Relaxed point defects in GdMg2Ni9 (R-3m)

Each is one defect in a periodic cell, named by the atoms that it adds and removes. Nearby atoms may have rearranged, and its site needn't be the most stable one. Unless it was free, the lattice is the bulk crystal's, which may come from another functional.

One interstitial H atom (GdHMg2Ni9, net moment 4.2 μB), relaxed in r2SCAN with the lattice free:
13
Lattice="2.4279 4.2053 0 2.4279 -4.2053 0 0 11.2141 -7.8588" pbc="T T T"
Gd 2.42 7 -7.811
Ni 1.232 9.118 -5.908
Ni 3.608 9.118 -5.908
Ni 2.42 11.176 -5.908
H 2.42 4.197 -5.193
Mg 2.42 7 -4.458
Ni 4.848 5.598 -3.924
Mg 2.42 4.197 -3.251
Ni 2.42 -0.023 -1.998
Ni 1.194 2.101 -1.998
Ni 3.646 2.101 -1.998
Ni 2.42 1.393 -0.053
Ni 2.42 -1.41 -0.031
